Relaxed surfaces of Fe2AlGe (Fm-3m)

Miller indices refer to the conventional cell with roughly a = 5.7 Å. A slab's termination, or an adsorbate's site, needn't be the most stable one. Unless it was free, the lattice is the bulk crystal's, which may come from another functional.

A (110) slab with N added as an adsorbate (Al10Fe20Ge10N, net moment 13.2 μB), relaxed in RPBE with the first 24 atoms held:
41
Lattice="4.0755 5.7636 0 -4.0755 5.7636 0 0 0 22.291" pbc="T T F"
Al 0 0 5.592
Al 0 5.764 5.592
Ge 0 2.882 5.694
Ge 0 8.645 5.694
Fe -2.038 4.321 5.847
Fe 2.038 4.321 5.847
Fe -2.038 7.207 5.847
Fe 2.038 7.207 5.847
Fe 0 1.429 7.802
Fe 0 4.335 7.802
Fe 0 7.192 7.802
Fe 0 10.099 7.802
Al -2.038 2.882 7.898
Al 2.038 2.882 7.898
Ge -2.038 5.764 7.903
Ge 2.038 5.764 7.903
Al 0 0 9.895
Ge 0 2.882 9.895
Fe -2.038 4.317 9.895
Fe 2.038 4.317 9.895
Al 0 5.764 9.895
Fe -2.038 7.21 9.895
Fe 2.038 7.21 9.895
Ge 0 8.645 9.895
Al 2.038 2.908 11.93
Ge -2.038 5.757 11.868
Ge 2.038 5.761 11.854
Al 2.038 8.626 11.906
Fe 0.035 1.428 11.995
Fe -0.028 4.335 11.989
Fe -0.035 7.192 11.995
Fe 0.028 10.098 11.989
Fe 2.038 4.482 14.002
Fe 2.038 7.1 13.992
Fe -2.038 4.04 14.092
Al -3.949 5.757 14.111
Al -0.127 5.757 14.111
Ge 0.02 2.903 14.153
Fe -2.038 7.457 14.152
Ge -0.02 8.667 14.153
N -2.038 5.737 14.756

A (110) slab with N added as an adsorbate (Al10Fe20Ge10N, net moment 14.5 μB), relaxed in RPBE with the first 24 atoms held:
41
Lattice="4.0755 5.7636 0 -4.0755 5.7636 0 0 0 22.291" pbc="T T F"
Al 0 0 5.592
Al 0 5.764 5.592
Ge 0 2.882 5.694
Ge 0 8.645 5.694
Fe -2.038 4.321 5.847
Fe 2.038 4.321 5.847
Fe -2.038 7.207 5.847
Fe 2.038 7.207 5.847
Fe 0 1.429 7.802
Fe 0 4.335 7.802
Fe 0 7.192 7.802
Fe 0 10.099 7.802
Al -2.038 2.882 7.898
Al 2.038 2.882 7.898
Ge -2.038 5.764 7.903
Ge 2.038 5.764 7.903
Al 0 0 9.895
Ge 0 2.882 9.895
Fe -2.038 4.317 9.895
Fe 2.038 4.317 9.895
Al 0 5.764 9.895
Fe -2.038 7.21 9.895
Fe 2.038 7.21 9.895
Ge 0 8.645 9.895
Al -2.019 2.91 11.892
Ge -2.093 5.764 11.898
Ge 2.09 5.764 11.886
Al -2.019 8.617 11.892
Fe -0.007 1.468 11.954
Fe -0.007 10.059 11.954
Fe 0.031 4.4 12.082
Fe 0.031 7.128 12.082
Fe 1.875 4.222 13.928
Fe 1.875 7.305 13.928
Fe -2.133 4.427 13.998
Al 3.855 5.764 14.033
Fe -2.133 7.101 13.998
Ge -0.11 2.813 14.164
Ge -0.11 8.714 14.164
Al 0.059 5.764 14.44
N -1.779 5.764 15.077
